Relaxed surfaces of CdIn2Te4 (I-4)

Miller indices refer to the conventional cell with roughly a = 6.3 Å, c = 12.5 Å. A slab's termination, or an adsorbate's site, needn't be the most stable one. Unless it was free, the lattice is the bulk crystal's, which may come from another functional.

A (101) slab (3 Cd, 6 In and 12 Te atoms), relaxed in r2SCAN+rVV10 with the first 9 atoms held:
21
Lattice="6.2916 0 0 -3.1458 6.9857 0 0 0 29.959" pbc="T T F"
Te -1.407 3.265 11.534
Te 1.712 6.469 12.808
Cd 3.146 4.152 13.587
Te 1.407 1.974 14.094
In 0 6.937 14.992
Te -1.712 4.902 15.913
In 0 2.736 16.396
Te 4.885 0.432 17.151
Te 1.712 3.635 18.425
Te 4.671 2.227 7.006
Te 1.446 4.846 8.448
Cd 5.93 0.329 8.469
In 3.246 2.817 9.232
Te 1.562 0.826 10.417
In -0.001 5.531 10.73
Cd 3.201 1.39 19.182
Te -1.587 6.072 19.616
In 0.071 3.997 20.669
In 2.791 6.617 21.475
Te 4.576 2.033 21.633
Te 1.578 4.663 22.903

A (103) slab (4 Cd, 8 In and 16 Te atoms), relaxed in r2SCAN+rVV10 with the first 12 atoms held:
28
Lattice="6.2916 0 0 -3.1458 11.3123 0 0 0 27.4836" pbc="T T F"
In 3.146 4.254 11.147
Te 1.434 6.374 11.804
In 3.146 8.598 12.015
Te 1.407 10.799 12.24
Cd 0 1.629 12.882
Te 4.858 4.027 13.356
Te -1.407 7.942 14.128
In 0 10.317 14.616
Te 1.434 1.125 15.273
In 3.146 3.349 15.484
Te 1.407 5.55 15.709
Cd 3.146 7.693 16.351
Te 1.624 7.11 7.035
Te 4.729 0.409 7.561
In 2.702 9.289 8.137
Te 4.528 4.679 8.709
In -0.35 2.32 9.048
Cd 0.082 6.812 9.327
Te -1.434 9.244 9.874
Te 1.817 1.795 10.659
Te 1.742 10.134 16.809
Te 4.905 2.716 17.566
In 0.073 5.095 18.194
In -0.42 9.601 18.498
Te -1.764 7.195 18.772
Cd 2.681 2.561 19.317
Te 1.449 0.176 19.868
Te 1.655 4.853 20.374

A (110) slab (3 Cd, 6 In and 12 Te atoms), relaxed in r2SCAN+rVV10 with the first 7 atoms held:
21
Lattice="7.6613 0 0 -2.4945 7.2439 0 0 0 25.7372" pbc="T T F"
Te 3.856 2.449 11.639
In -1.247 3.622 11.658
Te -0.971 6.423 11.677
Te 2.488 6.445 13.666
In 0 0 13.882
Cd 2.583 3.622 13.882
Te -0.117 2.793 14.098
Te -1.26 6.099 7.009
Te 4.065 2.821 7.189
In 3.376 0.252 7.761
Cd -2.438 7.201 9.245
Te -0.076 2.807 9.262
In 2.599 3.653 9.361
Te 2.554 6.412 9.775
In 3.808 0.066 16.046
Te 4.137 2.873 16.209
Te -1.222 6.09 16.16
Cd 7.461 0.407 17.866
In 2.147 3.764 17.866
Te 2.443 6.479 18.521
Te 0.043 2.769 19.168

A (114) slab (5 Cd, 10 In and 20 Te atoms), relaxed in r2SCAN+rVV10 with the first 12 atoms held:
35
Lattice="8.8977 0 0 4.4489 10.8661 0 0 0 27.1266" pbc="T T F"
In 4.449 7.223 12.157
Cd 8.898 7.223 12.157
Te 4.233 10.015 12.297
Te 9.114 10.046 12.276
Te 2.205 2.772 13.181
Te 6.692 2.418 13.429
In 6.673 10.835 13.434
Cd 4.449 3.58 14.711
In 8.898 3.58 14.711
Te 4.665 6.403 14.829
Te 8.682 6.372 14.851
Te 11.103 9.995 15.735
Te 8.947 4.892 7.616
Te 6.836 9.811 7.958
Te 11.061 9.548 8.197
In 10.348 6.953 8.796
Te 4.411 2.744 9.483
Cd 4.669 10.16 9.504
In 8.796 10.855 9.549
Te 9.146 3.015 9.613
Te 6.631 6.452 10.603
In 6.66 3.607 10.8
Te 11.161 5.812 11.195
In 11.125 7.153 15.937
Te 6.682 9.692 16.069
Cd 0.009 0.018 17.296
In 8.934 10.837 17.296
Te 4.164 2.763 17.445
Te 9.068 2.84 17.492
In 6.591 3.939 18.036
Te 11.235 6.371 18.624
Cd 8.67 7.323 19.059
In 11.95 9.196 19.064
Te 6.195 6.285 19.251
Te 9.2 9.962 19.928

A (102) slab (5 Cd, 10 In and 20 Te atoms), relaxed in r2SCAN+rVV10 with the first 7 atoms held:
35
Lattice="6.2916 0 0 0 17.7187 0 0 0 23.6782" pbc="T T F"
Te 4.553 6.556 11.62
In 0 4.353 11.83
Cd 0 8.783 11.83
Te 4.858 11.226 11.825
Te 4.885 15.217 11.816
In 0 17.642 11.83
Te 4.579 2.131 12.059
Te 4.822 6.579 6.707
Te 4.431 15.475 7.076
Te 4.706 1.984 7.235
Te 4.639 10.976 7.242
In 5.825 4.301 7.888
In 5.971 8.654 7.969
Cd 5.924 13.436 7.981
Te 1.323 17.646 9.367
Cd 3.165 2.089 9.537
In 3.21 15.572 9.509
Te 1.687 4.61 9.598
Te 1.852 8.516 9.649
In 3.106 11.041 9.63
Te 1.509 13.273 9.978
Te 1.526 13.145 13.731
Te 1.777 0.191 14.03
Te 1.74 4.12 14.011
Cd 3.133 15.435 14.031
In 3.156 6.582 14.136
In 3.167 10.779 14.07
Te 1.31 8.725 14.342
In 5.899 13.105 15.65
In 5.944 0.084 15.777
Cd 5.824 4.296 15.756
Te 4.754 6.73 16.315
Te 4.595 10.905 16.454
Te 4.639 15.43 16.503
Te 4.701 2.085 16.97

A (305) slab (7 Cd, 14 In and 28 Te atoms), relaxed in r2SCAN+rVV10 with the first 19 atoms held:
49
Lattice="6.2916 0 0 -3.1458 24.4446 0 0 0 25.2471" pbc="T T F"
Te 4.553 11.361 10.62
Cd 0 13.597 10.627
In 0 9.186 11.028
In 0 4.775 11.43
Te 4.579 6.994 11.458
Te 4.885 2.358 11.636
Te 1.712 22.83 12.006
Te 1.407 18.159 12.225
Cd 3.146 20.396 12.233
In 3.146 15.985 12.634
In 3.146 11.573 13.035
Te 1.434 13.793 13.063
Te 1.739 9.157 13.241
Te 1.712 5.184 13.611
Te 1.407 0.513 13.83
Cd 3.146 2.75 13.838
In 0 22.783 14.239
In 0 18.372 14.641
Te -1.712 20.592 14.669
Te 4.515 2.275 6.932
Te 1.586 17.764 7.401
Te 1.489 22.21 7.459
Cd 5.922 0.253 8.012
Te 1.548 13.2 8.334
In 2.801 19.942 8.389
Te 1.324 9.184 8.634
In 2.639 15.581 8.725
Te 1.366 4.559 8.99
In 3.228 2.482 9.319
Cd 2.677 7.009 9.428
In -0.044 22.444 9.842
Te 1.52 0.267 10.012
Te -1.312 19.934 10.063
Te -1.478 16.084 10.379
Te -1.425 15.927 14.83
Te -1.374 12.047 15.217
Te 4.663 7.293 15.286
Cd 0.013 9.599 15.426
In 5.834 0.589 15.827
In 0.033 5.034 15.855
Te 4.503 2.956 16.375
Cd 2.655 16.307 16.536
Te 1.454 22.798 16.619
Te 1.517 18.739 16.873
In 2.792 12.1 16.956
In 2.766 7.411 17.232
Te 1.508 9.777 17.91
Te 1.497 14.192 17.906
Te 1.48 5.249 18.215

A (111) slab (5 Cd, 10 In and 20 Te atoms), relaxed in r2SCAN+rVV10 with the first 14 atoms held:
35
Lattice="8.8977 0 0 -4.4489 13.2441 0 0 0 24.5886" pbc="T T F"
Te 4.665 0.877 10.624
Te -0.216 0.864 10.66
In 2.224 2.19 11.113
Te -2.243 10.205 11.38
Te 2.243 10.06 11.787
Cd 0 11.75 12.161
In 4.449 11.75 12.161
Te 0.216 6.751 12.719
Te 4.233 6.739 12.755
In -2.224 8.065 13.208
Te 6.654 2.836 13.476
Te 2.243 2.691 13.882
Cd 0 4.38 14.256
In 4.449 4.38 14.256
Te -2.207 12.013 6.776
Te 2.195 11.498 7.338
Te 4.712 8.151 8.396
Cd 4.584 12.537 8.383
In -0.147 12.553 8.364
Te -0.266 8.145 8.553
In 2.264 9.116 8.984
Te 2.216 4.325 9.33
In -0.086 5.835 10.028
Cd 4.559 5.914 9.977
Te 6.678 4.082 10.277
Te 4.65 12.489 14.928
Te -0.276 12.502 14.971
In 6.645 0.644 15.203
Cd 4.383 9.833 15.626
In 0.049 9.864 15.636
Te -2.201 8.283 16.044
In 2.109 6.031 16.806
Te 4.667 5.183 16.922
Te -0.228 4.819 17.032
Te 2.194 8.907 17.083

A (100) slab (4 Cd, 8 In and 16 Te atoms), relaxed in r2SCAN+rVV10:
28
Lattice="6.2916 0 0 0 12.4746 0 0 0 27.2957" pbc="T T F"
Te 4.607 1.384 6.984
Te 1.643 4.813 7.101
In 3.17 3.033 8.575
Cd 5.923 0.528 9.171
In 0.387 5.743 9.281
Te 1.654 7.998 10.301
Te 4.614 10.761 10.338
Te 4.716 4.424 10.624
Te 1.559 1.834 10.656
In 3.126 12.447 12.029
Cd 3.149 6.299 12.055
In 6.275 9.369 12.129
Te 4.86 1.689 13.458
Te 1.4 4.552 13.494
Te 4.577 7.926 13.838
Te 1.746 10.789 13.802
Cd 6.288 0.061 15.241
In 3.162 3.132 15.167
In 0.02 6.21 15.267
Te 1.586 8.072 16.64
Te 4.721 10.662 16.672
Te 1.492 1.761 16.995
Te 4.824 4.524 16.958
In 2.758 11.981 18.015
Cd 3.515 6.765 18.124
In 6.268 9.271 18.721
Te 1.503 11.051 20.195
Te 4.831 7.622 20.311
